Relaxed surfaces of BaO (Fm-3m)

Miller indices refer to the conventional cell with roughly a = 5.6 Å. A slab's termination, or an adsorbate's site, needn't be the most stable one. Unless it was free, the lattice is the bulk crystal's, which may come from another functional.

A (100) slab with H2O added as an adsorbate (Ba12H2O13), relaxed in r2SCAN with the first 8 atoms held:
27
Lattice="7.8404 0 0 0 7.8404 0 0 0 21.344" pbc="T T F"
Ba 0.012 -0.001 6.69
Ba 3.915 3.924 6.688
Ba 7.831 3.916 6.686
Ba 3.928 7.836 6.686
O 1.954 1.954 6.784
O 5.872 1.977 6.783
O 1.954 5.894 6.781
O 5.87 5.872 6.782
O 0.004 0.029 9.373
Ba 1.943 1.963 9.379
Ba 5.901 1.971 9.408
O 0.015 3.907 9.355
O 3.928 3.933 9.433
Ba 1.918 5.884 9.445
Ba 5.92 5.892 9.404
O 3.915 7.806 9.426
O 5.771 1.809 11.988
O 2.11 1.909 12.042
Ba 4.016 3.927 12.108
O 2.039 5.708 12.08
O 5.933 5.868 12.124
Ba 3.921 7.714 12.136
Ba 7.645 0.116 12.352
Ba 0.007 4.047 12.368
H 1.763 1.962 12.969
O 0.546 2.063 14.13
H 0.633 2.052 15.085
